Relaxed surfaces of Se3Bi2 (R-3m)

Miller indices refer to the conventional cell with roughly a = 4.2 Å, c = 30.1 Å. A slab's termination, or an adsorbate's site, needn't be the most stable one. Unless it was free, the lattice is the bulk crystal's, which may come from another functional.

A (0001) slab (4 Bi and 6 Se atoms), relaxed in r2SCAN:
10
Lattice="4.1641 0 0 -2.082 3.6062 0 0 0 31.5324" pbc="T T F"
Se 0 0 7.236
Bi 2.082 1.202 8.78
Se 0 2.404 10.723
Bi 0 0 12.664
Se 2.082 1.202 14.215
Se 0 2.404 17.317
Bi 0 0 18.868
Se 2.082 1.202 20.809
Bi 0 2.404 22.753
Se 0 0 24.296
